Relaxed structures from a DFT study of Li on Zn's site next to Zn on Ga's site in InGaZnO4 (P2/m)

They can include metastable forms and reference structures, such as a clean host or a free molecule. Learned potentials proposed many of the starting structures, and made any amorphous part.

A periodic cell (Ga23In24LiO96Zn24, charge -1, net moment 1 μB), relaxed in DD-r2SCAN (24.7% exact exchange):
168
Lattice="-9.4467 3.2725 -8.5453 -1.9887 -9.8174 8.5453 -7.7065 6.545 8.5453" pbc="T T T"
O -11.358 4.885 -5.379
O -8.58 3.279 -5.262
In -7.584 1.631 -4.302
In -10.427 -0.02 -4.222
In -10.431 3.29 -4.172
O -6.62 -0.003 -3.301
O -9.485 -1.654 -3.151
O -12.351 3.293 -3.248
O -9.476 1.629 -3.13
Zn -12.372 -0.011 -1.298
Zn -6.653 0.003 -1.327
Zn -12.381 3.278 -1.277
Zn -6.648 3.267 -1.3
Zn -12.379 6.551 -1.306
Ga -9.496 -1.643 -1.22
Ga -9.493 1.63 -1.203
Ga -3.795 1.643 -1.231
Ga -9.493 4.915 -1.202
Ga -15.237 8.163 -1.227
O -10.411 -3.276 -1.027
O -10.404 -0.009 -1.043
O -4.748 0.095 -0.958
O -10.401 3.273 -1.045
O -7.666 -1.635 -0.915
O -13.391 1.627 -0.932
O -7.663 1.635 -0.907
O -13.395 4.916 -0.911
O -9.497 -4.909 0.938
O -9.495 -1.634 0.919
O -3.669 -1.628 0.944
O -9.487 1.629 0.905
O -15.217 4.906 0.933
O -9.482 4.904 0.905
O -15.206 8.195 0.941
O -12.467 -3.281 1.045
O -1.065 -0.051 0.987
O -12.467 -0.004 1.026
O -3.754 1.669 0.969
O -12.473 3.268 1.007
O -6.75 3.274 1.023
O -12.47 6.551 1.022
O -6.772 -3.269 1.068
O -6.762 -0.008 1.068
Ga -7.66 -4.906 1.225
Zn -4.77 -3.257 1.232
Ga -13.374 -1.644 1.226
Ga -7.661 -1.636 1.229
Zn -4.766 -0.007 1.235
Ga -13.374 1.632 1.223
Ga -7.649 1.632 1.23
Ga -13.385 4.914 1.204
Zn -16.253 6.552 1.233
Zn -10.513 -6.547 1.305
Zn -10.503 -3.271 1.308
Zn -10.502 0 1.322
Zn -10.503 3.267 1.297
Ga -1.927 -1.641 1.45
O -13.376 1.632 3.147
O -13.388 4.907 3.122
O -7.655 4.92 3.147
O -13.368 8.185 3.149
O -7.66 -4.921 3.159
O -13.373 -1.634 3.158
O -7.672 -1.636 3.164
O -7.658 1.643 3.153
O -10.544 3.25 3.247
O -10.54 -3.268 3.283
O -4.82 -3.244 3.251
O -1.919 -1.616 3.29
O -10.537 0.005 3.286
O -4.813 -0.011 3.252
O -16.261 3.263 3.266
O -4.844 3.285 3.29
O -16.279 6.55 3.252
O -10.525 6.554 3.252
In -3.845 -4.9 4.204
In -6.709 -3.272 4.245
In -6.712 0.007 4.242
In -3.861 1.635 4.245
In -15.288 4.912 4.233
In -12.426 6.539 4.248
In -6.711 -6.548 4.282
In -9.567 -4.909 4.271
In -12.43 -3.268 4.27
In -15.295 -1.633 4.279
In -9.569 -1.63 4.29
In -3.875 -1.632 4.314
In -12.428 0.005 4.278
In -15.291 1.639 4.272
In -9.566 1.655 4.308
In -12.43 3.277 4.253
In -6.737 3.279 4.314
In -9.581 4.894 4.274
O -8.608 -6.554 5.267
O -2.886 -6.534 5.251
O -14.319 -3.277 5.263
O -8.592 -3.278 5.268
O -2.897 -3.289 5.277
O -14.32 0.003 5.272
O -8.591 0.001 5.272
O -14.326 3.278 5.25
O -8.611 3.284 5.269
O -11.509 4.912 5.287
O -5.766 -8.183 5.384
O -11.473 -4.887 5.411
O -5.758 -4.899 5.373
O -11.49 -1.637 5.393
O -5.785 -1.633 5.387
O -17.215 1.641 5.383
O -11.497 1.636 5.384
O -5.764 1.626 5.378
Zn -2.928 -6.545 7.22
Zn -8.636 -3.267 7.24
Zn -8.65 0.038 7.245
Li -8.6 3.188 7.205
Zn -14.364 3.267 7.224
Zn -8.617 6.577 7.235
Ga -5.766 -4.901 7.3
Ga -11.485 -1.632 7.326
Ga -5.779 -1.628 7.316
Zn -14.359 0.008 7.251
Ga -17.212 1.637 7.309
Ga -11.485 1.637 7.316
Ga -5.785 1.654 7.309
Zn -11.567 4.897 7.285
O -9.564 4.862 7.36
O -6.667 -6.526 7.506
O -12.396 -3.269 7.519
O -6.669 -3.271 7.513
O -18.103 0.006 7.525
O -12.394 -0.007 7.521
O -6.673 0.005 7.516
O -6.654 3.269 7.529
O -3.944 -8.176 7.632
O -9.646 -4.907 7.624
O -3.94 -4.919 7.637
O -15.384 -1.63 7.621
O -9.649 -1.631 7.616
O -15.391 1.64 7.627
O -12.465 3.174 7.592
O -9.677 1.629 7.663
O -5.758 -4.903 9.476
O -11.467 -1.639 9.458
O -5.756 -1.637 9.461
O -11.476 1.62 9.548
O -8.737 -3.267 9.568
O -14.463 0.005 9.567
O -8.732 0.005 9.587
O -8.773 3.339 9.581
Ga -9.638 1.666 9.703
Ga -3.923 -8.191 9.777
Ga -9.637 -4.906 9.774
Zn -12.491 -3.271 9.837
Zn -6.772 -3.27 9.845
Ga -15.365 -1.632 9.762
Ga -9.637 -1.624 9.761
Zn -12.493 -0.003 9.838
Zn -6.775 0.001 9.836
Zn -6.777 -6.533 9.862
O -9.644 -1.635 11.692
O -9.616 1.658 11.688
O -6.812 -3.268 11.818
O -12.542 -0.009 11.815
In -8.706 -3.27 12.807
In -11.562 -1.636 12.807
In -8.705 0.005 12.79
O -10.591 -3.26 13.809
O -7.759 -4.891 13.934

A periodic cell (Ga23In24LiO96Zn24), relaxed in r2SCAN:
168
Lattice="-9.5138 3.2959 -8.5977 -2.0024 -9.8877 8.5977 -7.7605 6.5918 8.5977" pbc="T T T"
O -11.432 4.908 -5.427
O -8.626 3.3 -5.288
In -7.63 1.644 -4.307
In -10.49 -0.027 -4.231
In -10.491 3.317 -4.186
O -6.643 -0.013 -3.32
O -12.438 3.309 -3.282
O -9.552 -1.677 -3.161
O -9.54 1.641 -3.142
Zn -12.465 -0.006 -1.311
Zn -6.775 0.032 -1.348
Zn -12.466 3.295 -1.299
Zn -6.7 3.303 -1.299
Zn -12.45 6.59 -1.331
Ga -9.581 -1.653 -1.216
Ga -9.577 1.646 -1.2
Ga -3.85 1.652 -1.231
Ga -9.557 4.954 -1.203
Ga -15.321 8.204 -1.222
O -10.493 -0.005 -1.062
O -10.496 -3.304 -1.021
O -10.486 3.305 -1.048
O -7.73 -1.644 -0.919
O -4.867 0.109 -0.913
O -13.486 1.643 -0.942
O -7.733 1.673 -0.906
O -13.469 4.949 -0.918
O -9.554 -4.929 0.936
O -9.582 -1.636 0.92
O -0.967 -0.002 0.946
O -9.571 1.635 0.91
O -15.312 4.908 0.915
O -9.546 4.934 0.922
O -15.3 8.24 0.937
O -12.549 -3.292 1.041
O -3.564 -1.607 0.957
O -12.548 -0.005 1.02
O -3.782 1.694 0.964
O -12.551 3.277 1.02
O -6.798 3.301 1.037
O -6.835 -3.283 1.076
O -6.842 0.006 1.09
O -12.54 6.589 1.053
Ga -7.706 -4.942 1.236
Zn -4.838 -3.331 1.211
Ga -13.472 -1.646 1.232
Ga -7.736 -1.64 1.239
Zn -4.852 0.064 1.216
Ga -13.473 1.633 1.211
Ga -13.466 4.936 1.186
Zn -10.507 -6.582 1.342
Zn -10.58 -3.288 1.32
Ga -7.725 1.662 1.256
Zn -10.576 3.288 1.296
Zn -16.29 6.562 1.273
Ga -1.7 -1.657 1.448
Zn -10.588 0.004 1.352
O -13.5 4.934 3.115
O -7.706 -4.957 3.178
O -4.833 -3.245 3.21
O -13.466 -1.646 3.175
O -7.733 -1.646 3.181
O -4.832 -0.036 3.214
O -13.484 1.619 3.153
O -7.723 1.672 3.194
O -7.711 4.956 3.195
O -13.465 8.262 3.154
O -10.61 -3.292 3.299
O -1.885 -1.628 3.28
O -10.616 0.013 3.322
O -16.378 3.279 3.287
O -10.6 3.258 3.257
O -4.889 3.3 3.306
O -16.378 6.596 3.284
O -10.565 6.605 3.271
In -3.869 -4.936 4.22
In -3.884 1.64 4.248
In -12.532 3.274 4.198
In -12.522 6.597 4.183
In -6.752 -6.591 4.318
In -9.626 -4.938 4.309
In -12.513 -3.291 4.292
In -6.749 -3.29 4.256
In -15.402 -1.652 4.296
In -9.639 -1.641 4.328
In -3.886 -1.645 4.325
In -12.517 0.002 4.323
In -6.758 0.002 4.255
In -15.407 1.638 4.302
In -15.396 4.936 4.27
In -9.64 4.916 4.284
In -9.637 1.669 4.372
In -6.789 3.295 4.377
O -11.612 4.942 5.23
O -8.66 -6.599 5.313
O -2.908 -6.583 5.3
O -14.416 -3.313 5.289
O -8.643 -3.298 5.305
O -2.919 -3.308 5.299
O -14.425 -0.004 5.316
O -8.646 0.001 5.318
O -14.412 3.296 5.284
O -5.825 -8.271 5.429
O -11.551 -4.918 5.45
O -5.784 -4.92 5.393
O -11.571 -1.652 5.437
O -5.81 -1.646 5.402
O -17.343 1.647 5.432
O -5.789 1.613 5.404
O -11.593 1.675 5.435
O -8.692 3.328 5.373
Zn -11.998 4.946 7.067
Zn -2.952 -6.568 7.277
Ga -5.81 -4.93 7.342
Zn -8.696 -3.291 7.286
Zn -14.448 0.001 7.299
Zn -8.712 0.018 7.297
Li -8.622 3.117 7.302
Zn -14.522 3.275 7.258
Ga -11.56 -1.642 7.382
Ga -5.823 -1.646 7.351
Ga -17.334 1.647 7.368
Ga -5.813 1.646 7.353
Ga -11.571 1.657 7.377
Zn -8.659 6.707 7.366
O -6.724 -6.566 7.548
O -12.485 -3.292 7.582
O -6.723 -3.295 7.553
O -18.221 -0.012 7.573
O -12.479 -0.003 7.575
O -6.727 -0.005 7.558
O -6.69 3.279 7.56
O -3.995 -8.21 7.689
O -9.711 -4.935 7.679
O -3.972 -4.942 7.682
O -15.466 -1.655 7.681
O -9.711 -1.651 7.672
O -15.499 1.634 7.677
O -9.742 1.629 7.717
O -12.612 3.199 7.691
O -10.47 4.979 8.264
O -5.804 -4.934 9.533
O -5.803 -1.661 9.511
O -11.544 -1.649 9.52
O -8.793 -3.295 9.64
O -14.546 0.01 9.62
O -11.546 1.629 9.594
O -8.732 3.307 9.619
O -8.789 -0.018 9.667
Ga -3.945 -8.229 9.838
Ga -9.702 -4.939 9.849
Ga -9.705 -1.653 9.846
Ga -15.449 -1.645 9.804
Ga -9.688 1.66 9.773
Zn -6.831 -6.564 9.926
Zn -12.563 -3.294 9.891
Zn -6.823 -3.294 9.92
Zn -12.57 -0.011 9.909
Zn -6.82 -0.018 9.899
O -9.731 -1.682 11.805
O -9.681 1.668 11.759
O -6.876 -3.298 11.9
O -12.623 -0.02 11.894
In -8.777 -3.309 12.94
In -11.648 -1.661 12.937
In -8.769 -0.005 12.874
O -7.801 -4.939 14.035
O -10.708 -3.347 14.02

A periodic cell (Ga23In24LiO96Zn24, charge -1, net moment 1 μB), relaxed in r2SCAN:
168
Lattice="-9.5138 3.2959 -8.5977 -2.0024 -9.8877 8.5977 -7.7605 6.5918 8.5977" pbc="T T T"
O -11.442 4.925 -5.414
O -8.637 3.304 -5.301
In -10.502 -0.018 -4.253
In -7.638 1.644 -4.328
In -10.505 3.313 -4.208
O -6.667 -0.002 -3.315
O -12.438 3.315 -3.265
O -9.552 -1.664 -3.169
O -9.542 1.641 -3.15
Zn -12.46 -0.012 -1.306
Zn -6.694 0.002 -1.333
Zn -12.467 3.3 -1.286
Zn -6.695 3.29 -1.305
Zn -12.467 6.599 -1.311
Ga -9.563 -1.654 -1.225
Ga -9.559 1.641 -1.21
Ga -3.822 1.652 -1.232
Ga -9.561 4.95 -1.208
Ga -15.346 8.222 -1.227
O -10.49 -3.298 -1.029
O -10.483 -0.008 -1.046
O -4.78 0.086 -0.957
O -10.479 3.296 -1.046
O -7.716 -1.645 -0.919
O -13.483 1.638 -0.935
O -7.712 1.645 -0.911
O -13.485 4.951 -0.916
O -9.566 -4.943 0.938
O -9.564 -1.645 0.921
O -9.556 1.64 0.909
O -15.327 4.939 0.933
O -9.552 4.939 0.91
O -15.316 8.253 0.944
O -12.549 -3.303 1.045
O -3.697 -1.64 0.954
O -12.549 -0.005 1.026
O -1.06 -0.042 1.004
O -3.783 1.683 0.969
O -12.555 3.291 1.008
O -6.792 3.297 1.025
O -12.553 6.598 1.023
O -6.814 -3.291 1.069
O -6.804 -0.006 1.073
Ga -7.713 -4.939 1.228
Zn -4.802 -3.279 1.235
Ga -13.467 -1.654 1.229
Ga -7.713 -1.646 1.232
Zn -4.797 -0.007 1.239
Ga -13.467 1.643 1.224
Ga -7.702 1.644 1.234
Ga -13.478 4.948 1.206
Zn -16.363 6.597 1.239
Zn -10.584 -6.591 1.31
Zn -10.577 -3.294 1.312
Zn -10.576 0 1.326
Zn -10.576 3.29 1.302
Ga -1.931 -1.651 1.434
O -13.485 4.942 3.135
O -7.714 -4.955 3.175
O -13.468 -1.644 3.174
O -7.726 -1.647 3.179
O -13.472 1.643 3.162
O -7.714 1.659 3.173
O -7.712 4.955 3.167
O -13.462 8.245 3.165
O -10.614 -3.29 3.295
O -4.854 -3.268 3.259
O -1.93 -1.629 3.296
O -10.612 0.006 3.3
O -4.846 -0.009 3.261
O -16.376 3.286 3.279
O -10.616 3.272 3.261
O -4.879 3.309 3.303
O -16.393 6.597 3.262
O -10.598 6.602 3.266
In -3.873 -4.935 4.231
In -6.758 -6.594 4.31
In -9.634 -4.943 4.298
In -12.518 -3.291 4.297
In -6.756 -3.295 4.27
In -15.403 -1.645 4.305
In -9.637 -1.642 4.315
In -3.899 -1.643 4.331
In -12.516 0.006 4.304
In -6.759 0.008 4.268
In -3.888 1.649 4.272
In -15.4 1.65 4.299
In -9.636 1.667 4.337
In -12.52 3.3 4.276
In -6.785 3.304 4.342
In -15.397 4.947 4.26
In -9.652 4.929 4.306
In -12.515 6.587 4.269
O -8.668 -6.6 5.307
O -2.907 -6.58 5.29
O -14.42 -3.299 5.303
O -8.653 -3.3 5.307
O -2.917 -3.311 5.312
O -14.422 0.003 5.312
O -8.652 0.002 5.311
O -14.428 3.302 5.29
O -8.675 3.31 5.317
O -11.598 4.947 5.319
O -5.807 -8.243 5.421
O -11.554 -4.923 5.446
O -5.797 -4.932 5.408
O -11.57 -1.648 5.429
O -5.822 -1.644 5.42
O -11.579 1.649 5.422
O -5.804 1.638 5.414
O -17.336 1.651 5.419
Zn -2.949 -6.597 7.269
Ga -5.807 -4.937 7.35
Zn -8.698 -3.291 7.287
Zn -14.462 0.009 7.298
Zn -8.713 0.039 7.293
Li -8.672 3.228 7.274
Zn -14.461 3.293 7.272
Zn -11.623 4.932 7.324
Zn -8.697 6.592 7.285
Ga -11.568 -1.644 7.375
Ga -5.82 -1.64 7.362
Ga -17.338 1.646 7.36
Ga -11.567 1.65 7.368
Ga -5.827 1.667 7.359
O -9.64 4.895 7.439
O -6.719 -6.574 7.556
O -12.488 -3.293 7.57
O -6.721 -3.294 7.563
O -18.244 0.004 7.577
O -12.488 -0.007 7.572
O -6.726 0.005 7.565
O -12.55 3.207 7.644
O -6.708 3.293 7.581
O -3.966 -8.242 7.681
O -3.964 -4.955 7.684
O -9.711 -4.942 7.673
O -15.489 -1.641 7.671
O -9.715 -1.644 7.666
O -9.743 1.64 7.711
O -15.497 1.653 7.674
O -5.801 -4.937 9.529
O -11.551 -1.65 9.514
O -5.799 -1.649 9.515
O -8.793 -3.291 9.623
O -14.559 0.006 9.62
O -8.789 0.002 9.643
O -11.562 1.631 9.601
O -8.825 3.357 9.634
Ga -3.949 -8.247 9.833
Ga -9.704 -4.942 9.832
Ga -15.471 -1.642 9.817
Ga -9.704 -1.638 9.818
Ga -9.708 1.673 9.761
Zn -6.824 -6.579 9.92
Zn -12.577 -3.295 9.895
Zn -6.819 -3.293 9.903
Zn -12.581 -0.004 9.896
Zn -6.822 -0.001 9.893
O -9.714 -1.649 11.763
O -9.684 1.668 11.755
O -6.86 -3.291 11.884
O -12.63 -0.009 11.882
In -8.767 -3.295 12.889
In -11.645 -1.646 12.889
In -8.766 0.004 12.871
O -10.668 -3.285 13.904
O -7.813 -4.926 14.024

A periodic cell (Ga23In24LiO96Zn24, charge +1, net moment 3 μB), relaxed in HSEsol:
168
Lattice="-9.4319 3.2695 -8.5301 -1.9852 -9.8084 8.5301 -7.6937 6.5389 8.5301" pbc="T T T"
O -11.395 4.904 -5.391
O -8.51 3.227 -5.294
In -10.428 0.004 -4.275
In -10.425 3.275 -4.326
In -7.588 1.639 -4.184
O -9.475 -1.625 -3.162
O -6.621 -0.019 -3.245
O -12.278 3.269 -3.236
O -9.509 1.654 -3.128
Zn -12.356 -0.002 -1.296
Zn -6.636 -0.02 -1.27
Zn -12.392 3.289 -1.291
Zn -6.64 3.274 -1.262
Zn -9.45 4.872 -1.274
Li -12.402 6.472 -1.283
Ga -15.289 8.169 -1.282
Ga -9.478 -1.658 -1.232
Ga -9.482 1.574 -1.221
Ga -3.774 1.632 -1.195
O -4.675 -0.011 -1.073
O -10.392 -3.28 -1.036
O -10.391 -0.035 -1.006
O -7.651 -1.653 -0.905
O -13.366 1.633 -0.903
O -7.658 1.621 -0.903
O -10.441 3.167 -0.877
O -13.383 4.896 -0.875
O -15.054 8.171 0.814
O -9.47 -4.916 0.905
O -9.467 -1.652 0.923
O -3.769 -1.628 0.909
O -9.474 1.619 0.944
O -3.773 1.62 0.896
O -15.206 4.928 0.938
O -9.52 4.942 0.941
O -12.445 -3.275 1.026
O -6.73 -3.292 1.033
O -12.446 -0.001 1.024
O -6.719 -0.016 1.022
O -1.017 -0.009 1.042
O -12.44 3.279 1.044
O -12.45 6.61 0.977
O -6.731 3.249 1.055
Ga -7.64 -4.919 1.213
Ga -7.633 -1.654 1.222
Ga -13.351 -1.639 1.215
Ga -1.937 -1.632 1.221
Ga -13.354 1.634 1.21
Ga -7.622 1.62 1.228
Zn -10.482 3.268 1.221
Ga -13.355 4.941 1.158
Zn -10.465 -6.559 1.268
Zn -10.486 -3.281 1.291
Zn -4.773 -3.266 1.305
Zn -10.495 -0.032 1.292
Zn -4.766 -0.005 1.347
Zn -16.19 6.567 1.287
O -7.631 -4.94 3.142
O -13.347 -1.628 3.144
O -13.354 1.634 3.139
O -7.638 1.612 3.15
O -13.337 4.946 3.119
O -7.65 4.901 3.117
O -7.63 -1.636 3.151
O -1.945 -1.633 3.155
O -10.51 3.27 3.166
O -10.527 -3.27 3.258
O -4.811 -3.259 3.274
O -10.523 -0.009 3.258
O -4.795 0.017 3.308
O -16.245 3.272 3.261
O -4.8 3.263 3.28
O -16.226 6.583 3.26
O -10.552 6.559 3.28
O -13.35 8.182 3.263
In -9.562 -4.912 4.24
In -12.424 -3.273 4.248
In -9.546 -1.644 4.25
In -12.41 0.004 4.245
In -9.55 1.622 4.235
In -12.418 3.28 4.201
In -6.706 3.265 4.222
In -15.264 4.912 4.224
In -9.546 4.913 4.219
In -3.847 -4.897 4.258
In -6.699 -3.271 4.257
In -15.249 -1.646 4.271
In -3.845 -1.63 4.291
In -6.692 -0.003 4.286
In -15.27 1.638 4.255
In -3.834 1.658 4.337
In -12.408 6.523 4.348
In -6.695 -6.519 4.352
O -8.587 -3.282 5.247
O -14.29 3.279 5.231
O -8.608 3.27 5.217
O -8.607 -6.522 5.297
O -2.886 -6.527 5.262
O -11.482 -4.925 5.308
O -2.873 -3.267 5.27
O -14.269 -3.246 5.308
O -14.289 0.007 5.263
O -8.593 -0.004 5.257
O -11.458 1.664 5.335
O -5.745 -8.171 5.401
O -5.75 -4.886 5.392
O -11.463 -1.632 5.375
O -5.76 -1.636 5.391
O -17.187 1.625 5.366
O -5.772 1.651 5.39
O -11.443 4.865 5.353
Zn -2.923 -6.536 7.232
Zn -8.621 -3.271 7.215
Zn -14.307 0.04 7.22
Zn -8.616 0.02 7.226
Zn -14.334 3.271 7.199
Zn -8.651 3.273 7.189
Zn -8.647 6.544 7.198
Ga -5.766 -4.899 7.329
O -15.383 -1.651 7.339
Ga -5.77 -1.63 7.32
Ga -11.431 -1.544 7.277
Ga -17.184 1.629 7.293
Ga -5.761 1.642 7.316
Ga -11.461 1.677 7.273
Ga -11.466 4.903 7.301
O -12.413 -3.164 7.445
O -6.661 -6.54 7.495
O -6.668 -3.263 7.518
O -18.111 0.001 7.515
O -6.671 0.009 7.511
O -12.362 0.054 7.487
O -12.381 3.281 7.496
O -6.707 3.271 7.509
O -3.92 -8.177 7.622
O -3.929 -4.905 7.624
O -9.618 -1.621 7.614
O -15.347 1.638 7.604
O -9.641 1.65 7.601
O -9.636 4.907 7.605
O -9.553 -4.893 7.703
O -5.756 -4.91 9.447
O -11.491 -1.662 9.387
O -5.756 -1.623 9.45
O -14.449 -0.058 9.476
O -8.738 0.015 9.549
O -11.461 1.638 9.452
O -8.719 -3.238 9.606
O -8.719 3.282 9.565
Ga -3.918 -8.18 9.744
Ga -9.625 -4.891 9.699
Ga -9.632 -1.624 9.737
Zn -6.755 -6.547 9.844
Zn -6.76 -3.265 9.826
Zn -12.47 0.007 9.827
Zn -6.773 0.011 9.822
Ga -9.628 1.65 9.755
Zn -12.51 -3.259 9.874
Ga -15.301 -1.637 9.962
O -9.662 -1.608 11.667
O -9.63 1.644 11.684
O -6.784 -3.277 11.799
O -12.535 0.001 11.79
In -8.693 -3.26 12.731
In -11.547 -1.62 12.805
In -8.692 0.007 12.797
O -10.568 -3.27 13.765
O -7.778 -4.9 13.877

A periodic cell (Ga23In24LiO96Zn24), relaxed in HSEsol:
168
Lattice="-9.4319 3.2695 -8.5301 -1.9852 -9.8084 8.5301 -7.6937 6.5389 8.5301" pbc="T T T"
O -11.334 4.868 -5.38
O -8.553 3.274 -5.242
In -7.565 1.63 -4.274
In -10.4 -0.027 -4.197
In -10.401 3.291 -4.15
O -6.586 -0.013 -3.3
O -12.331 3.282 -3.261
O -9.47 -1.663 -3.141
O -9.457 1.627 -3.121
Zn -12.358 -0.005 -1.304
Zn -6.717 0.031 -1.34
Zn -12.359 3.269 -1.292
Zn -6.643 3.276 -1.293
Zn -12.342 6.537 -1.325
Ga -9.499 -1.64 -1.209
Ga -9.494 1.633 -1.192
Ga -3.819 1.637 -1.224
Ga -9.475 4.914 -1.195
Ga -15.188 8.14 -1.216
O -10.402 -0.005 -1.057
O -10.405 -3.278 -1.018
O -10.395 3.278 -1.045
O -7.663 -1.631 -0.91
O -4.824 0.105 -0.911
O -13.369 1.63 -0.932
O -7.666 1.659 -0.897
O -13.351 4.91 -0.909
O -9.472 -4.889 0.927
O -9.5 -1.623 0.911
O -0.962 -0.004 0.936
O -9.49 1.622 0.901
O -15.18 4.87 0.907
O -9.466 4.895 0.913
O -15.169 8.177 0.928
O -12.442 -3.266 1.037
O -3.551 -1.598 0.964
O -12.441 -0.006 1.016
O -3.749 1.678 0.953
O -12.443 3.252 1.015
O -6.74 3.274 1.033
O -12.433 6.537 1.048
O -6.776 -3.257 1.072
O -6.783 0.006 1.084
Ga -7.639 -4.903 1.229
Zn -4.797 -3.305 1.206
Ga -13.356 -1.634 1.224
Ga -7.669 -1.628 1.232
Zn -4.81 0.062 1.211
Ga -13.356 1.621 1.203
Ga -7.659 1.648 1.247
Ga -13.349 4.897 1.179
Zn -10.418 -6.527 1.334
Zn -10.489 -3.262 1.313
Zn -10.496 0.004 1.344
Zn -10.484 3.262 1.288
Zn -16.149 6.511 1.264
Ga -1.687 -1.643 1.444
O -13.367 1.607 3.132
O -13.383 4.895 3.095
O -13.35 8.195 3.134
O -7.64 -4.917 3.158
O -4.794 -3.223 3.197
O -13.351 -1.633 3.154
O -7.666 -1.633 3.161
O -4.793 -0.033 3.2
O -7.656 1.657 3.173
O -10.508 3.232 3.237
O -7.644 4.916 3.172
O -10.475 6.553 3.25
O -10.519 -3.266 3.279
O -1.869 -1.613 3.263
O -10.524 0.012 3.301
O -16.236 3.253 3.266
O -4.844 3.273 3.286
O -16.237 6.544 3.263
In -3.836 -4.896 4.189
In -6.691 -3.264 4.225
In -6.7 0.002 4.224
In -3.851 1.626 4.217
In -12.423 3.248 4.164
In -15.263 4.897 4.236
In -9.555 4.877 4.247
In -12.414 6.545 4.15
In -6.694 -6.539 4.284
In -9.543 -4.899 4.275
In -12.405 -3.265 4.258
In -15.268 -1.639 4.261
In -9.555 -1.628 4.293
In -3.855 -1.632 4.292
In -12.409 0.001 4.288
In -15.273 1.625 4.267
In -9.554 1.655 4.336
In -6.729 3.269 4.339
O -14.292 -3.287 5.241
O -14.289 3.269 5.236
O -11.508 4.902 5.182
O -8.586 -6.547 5.265
O -2.882 -6.532 5.252
O -5.736 -4.883 5.349
O -8.57 -3.272 5.258
O -2.894 -3.281 5.253
O -14.301 -0.004 5.267
O -8.573 0.001 5.27
O -8.614 3.3 5.321
O -5.773 -8.204 5.381
O -11.451 -4.878 5.403
O -11.471 -1.639 5.389
O -5.761 -1.633 5.358
O -17.193 1.634 5.384
O -5.74 1.603 5.358
O -11.493 1.661 5.387
Zn -11.889 4.905 7.006
Zn -2.927 -6.513 7.215
Zn -8.621 -3.265 7.226
Zn -14.324 0.001 7.237
Zn -8.637 0.017 7.237
Li -8.536 3.076 7.226
Zn -14.397 3.248 7.197
Ga -5.761 -4.892 7.284
Ga -11.461 -1.629 7.322
Ga -5.773 -1.633 7.293
Ga -17.181 1.636 7.307
Ga -11.472 1.646 7.317
Ga -5.762 1.633 7.293
Zn -8.57 6.67 7.298
O -6.667 -6.516 7.486
O -12.376 -3.265 7.518
O -6.665 -3.269 7.491
O -18.059 -0.01 7.509
O -12.371 -0.003 7.51
O -6.669 -0.004 7.496
O -6.631 3.253 7.499
O -3.96 -8.143 7.629
O -9.627 -4.896 7.621
O -3.937 -4.902 7.623
O -15.331 -1.642 7.621
O -9.627 -1.637 7.613
O -15.362 1.62 7.618
O -12.505 3.174 7.625
O -9.657 1.616 7.657
O -10.421 4.934 8.251
O -11.447 -1.635 9.443
O -5.754 -1.647 9.435
O -5.755 -4.895 9.455
O -14.421 0.009 9.549
O -11.447 1.616 9.516
O -8.718 -3.269 9.568
O -8.714 -0.016 9.594
O -8.659 3.281 9.552
Ga -15.316 -1.631 9.729
Ga -9.604 1.647 9.697
Ga -3.911 -8.165 9.763
Ga -9.618 -4.899 9.771
Zn -12.455 -3.267 9.815
Zn -6.764 -3.268 9.843
Ga -9.622 -1.639 9.769
Zn -12.462 -0.009 9.835
Zn -6.761 -0.017 9.824
Zn -6.771 -6.513 9.85
O -9.646 -1.667 11.714
O -9.599 1.655 11.672
O -6.815 -3.272 11.811
O -12.514 -0.019 11.807
In -8.7 -3.281 12.834
In -11.547 -1.647 12.832
In -8.693 -0.004 12.771
O -7.735 -4.898 13.919
O -10.613 -3.318 13.9
